Relaxed point defects in Ti5MoN6 (C2/m)

Each is one defect in a periodic cell, named by the atoms that it adds and removes. Nearby atoms may have rearranged, and its site needn't be the most stable one. Unless it was free, the lattice is the bulk crystal's, which may come from another functional.

One interstitial H atom (HMo4N24Ti20), relaxed in r2SCAN with the lattice free:
49
Lattice="6.1086 4.5503 4.8742 1.7602 0.0048 9.7541 6.1053 -4.5417 4.8703" pbc="T T T"
Mo 1.766 -0.009 2.504
N 2.629 -1.598 3.71
N 2.621 1.6 3.679
Ti 3.46 -0.001 4.8
N 6.963 -3.011 6.055
N 4.351 -1.542 6.057
N 1.783 0.014 6.077
N 7.004 0.021 6.053
N 4.339 1.547 6.067
N 6.957 3.003 6.079
Ti 5.252 -3.029 7.3
Ti 7.806 -1.505 7.281
Ti 7.849 1.504 7.309
Ti 5.221 3.044 7.291
Mo 5.269 0.013 7.35
N 6.099 -1.626 8.523
N 3.453 0.013 8.543
N 8.64 0.02 8.572
N 6.148 1.594 8.581
Ti 6.831 -0.158 9.618
Ti 9.789 1.474 9.61
Ti 6.992 -3.107 9.721
Ti 4.361 -1.489 9.708
Ti 9.577 -1.438 9.708
Ti 4.361 1.467 9.715
Ti 6.896 3.218 9.699
H 7.85 1.481 10.029
N 7.828 -1.52 10.926
N 5.256 0.006 10.946
N 10.482 0.013 10.936
N 7.836 1.554 11.052
Ti 8.708 -3.016 12.163
Ti 6.118 -1.484 12.158
Ti 6.034 1.515 12.207
Ti 8.761 3.115 12.178
Mo 8.748 -0.046 12.294
N 7.07 -2.941 13.391
N 9.649 -1.604 13.432
N 6.915 0.021 13.407
N 12.125 0.034 13.376
N 9.607 1.593 13.403
N 7.022 2.963 13.418
Ti 7.893 -1.422 14.566
Ti 10.415 0.021 14.558
Ti 7.833 1.488 14.586
N 11.32 -1.507 15.826
N 11.323 1.546 15.831
Mo 12.233 0.005 17.149
Ti 13.944 0.013 19.451

One Ti vacancy (Mo8N48Ti39), relaxed in r2SCAN:
95
Lattice="-3.4411 0 9.7811 10.4048 0 0.0003 -5.2024 9.0152 -0.0002" pbc="T T T"
Ti 5.202 0 0
Ti 2.514 1.412 0.021
Ti 0 2.943 0
Ti 5.202 3.06 0
Ti -2.601 4.508 0
Ti 2.601 4.508 0
Ti 0 5.955 0
Ti 5.202 6.072 0
Ti -2.688 7.603 0.021
N 3.536 0 1.205
N 8.656 0 1.234
N 6.064 1.536 1.208
N 0.866 1.589 1.236
N 3.439 2.942 1.172
N -1.735 2.969 1.209
N 0.899 4.507 1.208
N 6.101 4.508 1.209
N 3.468 6.046 1.209
N -1.763 6.074 1.172
N -4.336 7.426 1.236
N 0.862 7.479 1.207
Mo 1.733 0 2.375
Ti -0.83 1.43 2.379
Ti 4.341 1.542 2.435
Ti 6.968 2.993 2.433
Ti 1.766 6.022 2.433
Ti -0.861 7.473 2.435
Ti 4.372 7.585 2.38
Mo 6.879 0 2.548
Ti 1.783 3.045 2.454
Mo 4.318 4.444 2.477
Mo -0.885 4.572 2.477
Ti -3.419 5.97 2.454
N -0.005 0 3.694
N 5.098 0 3.706
N 7.868 1.545 3.684
N 2.622 1.552 3.679
N 5.253 2.942 3.703
N 0.035 2.961 3.67
N -2.646 4.48 3.714
N 2.556 4.536 3.714
N 0.05 6.073 3.703
N 5.237 6.054 3.67
N -2.58 7.463 3.679
N 2.666 7.47 3.684
Ti 6.105 1.462 4.848
Ti 0.903 7.553 4.848
Ti -1.721 0 4.891
Ti 3.482 0 4.891
Ti 0.858 1.462 4.933
Ti -1.721 3.023 4.891
Ti 3.482 3.057 4.891
Ti -4.322 4.508 4.89
Ti 0.881 4.508 4.891
Ti -1.721 5.958 4.891
Ti 3.482 5.992 4.891
Ti -4.344 7.553 4.933
N 1.866 0 6.076
N 6.968 0 6.087
N -0.905 1.545 6.098
N 4.342 1.552 6.102
N 1.711 2.942 6.078
N -3.476 2.961 6.111
N -0.795 4.48 6.068
N 4.407 4.536 6.068
N -3.492 6.073 6.078
N 1.727 6.054 6.111
N -6.107 7.47 6.098
N -0.861 7.463 6.102
Mo 0.085 0 7.234
Ti 2.623 1.542 7.346
Ti -0.004 2.993 7.349
Ti 5.18 3.045 7.327
Mo 2.646 4.444 7.305
Mo -2.556 4.572 7.305
Ti -5.207 6.022 7.349
Ti -0.022 5.97 7.327
Ti -2.58 7.473 7.346
Mo 5.231 0 7.406
Ti -2.611 1.43 7.402
Ti 2.591 7.585 7.402
N -1.692 0 8.548
N 6.097 1.589 8.546
N 0.895 7.426 8.546
N 3.427 0 8.576
N 0.9 1.536 8.574
N 3.525 2.942 8.609
N -1.707 2.969 8.572
N -4.34 4.507 8.573
N 0.863 4.508 8.573
N 3.496 6.046 8.572
N -1.678 6.074 8.609
N -4.303 7.479 8.574
Ti 4.45 1.412 9.76
Ti -0.753 7.603 9.76

One Mo vacancy (Mo7N48Ti40), relaxed in r2SCAN:
95
Lattice="-3.4411 0 9.7811 10.4048 0 0.0003 -5.2024 9.0152 -0.0002" pbc="T T T"
Ti 2.597 1.471 0.005
Ti 5.212 3.047 0.008
Ti 5.212 5.969 0.008
Ti 2.597 7.544 0.005
Ti -0.015 3.072 0.06
Ti -2.56 4.508 0.059
Ti -0.015 5.943 0.06
N 8.722 0.008 1.203
N 0.847 1.546 1.201
N 6.053 1.548 1.199
N -1.762 2.946 1.195
N 3.442 2.959 1.205
N 0.932 4.508 1.183
N 6.119 4.508 1.201
N -1.762 6.069 1.195
N 3.442 6.057 1.205
N -4.352 7.467 1.199
N 0.847 7.469 1.201
N -1.683 9.007 1.202
Mo 1.741 0 2.445
Mo 6.943 0 2.446
Ti 4.342 1.493 2.445
Ti -0.86 1.557 2.445
Ti 1.686 3.047 2.447
Ti 6.998 3.047 2.444
Mo 4.342 4.508 2.445
Ti -3.407 5.968 2.444
Ti 1.686 5.968 2.447
Ti -0.86 7.458 2.445
Ti 4.342 7.522 2.445
N -0.037 0.008 3.688
N 2.631 1.548 3.691
N 7.838 1.546 3.69
N 0.041 2.946 3.696
N 5.242 2.959 3.686
N -2.652 4.508 3.708
N 2.565 4.508 3.69
N 0.041 6.069 3.696
N 5.242 6.057 3.686
N -2.567 7.469 3.69
N 2.631 7.467 3.691
N -0.037 9.007 3.688
Ti -1.706 3.072 4.831
Ti 0.84 4.508 4.831
Ti -1.706 5.943 4.831
Ti -1.704 0.007 4.895
Ti 0.884 1.45 4.904
Ti 6.087 1.471 4.886
Ti 3.472 3.047 4.883
Ti 6.049 4.508 4.913
Ti 3.472 5.969 4.883
Ti -4.317 7.544 4.886
Ti 0.884 7.565 4.904
Ti -1.704 9.008 4.895
N 7.014 0.024 6.097
N -0.872 1.563 6.089
N 4.325 1.554 6.091
N -3.477 2.969 6.084
N 1.724 2.953 6.087
N -0.802 4.508 6.089
N 4.38 4.508 6.103
N -3.477 6.046 6.084
N 1.724 6.063 6.087
N -6.08 7.461 6.091
N -0.872 7.452 6.089
N -3.391 8.991 6.097
Mo 0.02 0 7.336
Mo 5.223 0 7.336
Ti -2.581 1.527 7.336
Ti 2.622 1.481 7.336
Ti 0.023 3.014 7.331
Ti 5.22 3.014 7.341
Mo -2.581 4.508 7.336
Mo 2.622 4.508 7.336
Ti -5.185 6.001 7.341
Ti 0.023 6.001 7.331
Ti -2.581 7.488 7.336
Ti 2.622 7.535 7.336
N -1.771 0.024 8.575
N 0.918 1.554 8.581
N 6.115 1.563 8.583
N -1.685 2.969 8.588
N 3.519 2.953 8.585
N -4.359 4.508 8.583
N 0.864 4.508 8.569
N -1.685 6.046 8.588
N 3.519 6.063 8.585
N -4.289 7.452 8.583
N 0.918 7.461 8.581
N -1.771 8.991 8.575
Ti 6.947 0.007 9.777
Ti 4.359 1.45 9.768
Ti -0.806 4.508 9.759
Ti -6.046 7.565 9.767
Ti -3.457 9.008 9.777

One N vacancy (Mo8N47Ti40), relaxed in r2SCAN:
95
Lattice="-3.4411 0 9.7811 10.4048 0 0.0003 -5.2024 9.0152 -0.0002" pbc="T T T"
Ti 5.194 3.039 0.039
Ti 2.631 4.499 0.046
Ti 0.036 5.958 0.001
Ti 7.79 1.433 0.054
Ti -2.567 4.495 0.069
Ti 5.193 5.972 0.05
Ti 2.598 7.56 0.054
Ti 0.021 9.013 0.059
N 8.779 0 1.195
N 6.04 1.569 1.215
N -1.713 2.935 1.209
N 3.424 2.917 1.195
N 0.892 4.473 1.225
N 6.128 4.503 1.221
N -1.75 6.08 1.183
N 3.439 6.071 1.212
N 0.84 7.445 1.223
N -4.344 7.461 1.213
N -1.697 9.013 1.216
Mo 6.983 0.011 2.356
Mo 4.314 4.489 2.388
Mo -3.475 9.013 2.444
Ti -0.888 1.482 2.48
Ti 4.328 1.505 2.466
Ti 1.784 3.027 2.5
Ti 6.981 2.99 2.457
Mo -0.931 4.537 2.452
Ti -3.416 5.998 2.477
Ti 1.745 5.962 2.453
Ti -0.886 7.495 2.473
Ti 4.332 7.53 2.459
N 2.64 1.546 3.693
N 7.841 1.517 3.702
N 0.033 2.977 3.674
N 5.237 2.965 3.696
N -2.662 4.492 3.719
N 2.586 4.503 3.709
N 0.045 6.038 3.709
N 5.22 6.024 3.68
N -2.564 7.462 3.695
N 2.627 7.475 3.692
N -5.232 9.008 3.696
N -0.001 9.01 3.669
Ti 0.905 1.45 4.867
Ti 6.065 1.432 4.942
Ti 3.465 3.038 4.929
Ti -1.687 3.057 4.888
Ti -4.301 4.496 4.934
Ti 0.925 4.493 4.947
Ti -1.69 5.931 4.894
Ti 3.48 5.959 4.935
Ti -4.283 7.54 4.865
Ti 0.862 7.567 4.933
Ti -6.872 9.013 4.923
Ti -1.755 9.008 4.86
N 4.327 1.529 6.105
N -0.866 1.56 6.089
N -3.464 2.939 6.11
N 1.708 2.921 6.096
N -0.801 4.502 6.117
N 4.432 4.49 6.1
N -3.467 6.061 6.095
N 1.723 6.064 6.111
N -6.066 7.433 6.089
N -0.873 7.481 6.102
N -3.433 9.006 6.121
N 1.83 9.005 6.088
Ti -2.564 1.453 7.335
Ti 2.627 1.503 7.336
Ti 0.015 3.007 7.348
Mo 2.64 4.477 7.279
Ti -2.559 7.499 7.345
Ti 2.625 7.534 7.335
Mo -5.263 8.993 7.336
Mo 5.276 0.014 7.35
Ti 5.216 2.996 7.364
Mo -2.6 4.511 7.351
Ti -5.178 5.998 7.357
Ti -0.003 5.985 7.354
N 0.923 1.514 8.577
N 6.135 1.554 8.614
N -1.698 2.948 8.604
N 3.517 2.962 8.606
N -4.371 4.514 8.597
N 0.876 4.495 8.587
N -1.673 6.045 8.608
N 3.505 6.032 8.578
N 0.916 7.45 8.593
N -4.282 7.475 8.576
N -6.978 9.01 8.62
N -1.739 9.009 8.585
Ti -0.763 1.462 9.737
Ti -3.458 3.084 9.724
Ti 1.743 8.949 9.741
Ti -6.021 7.551 9.772
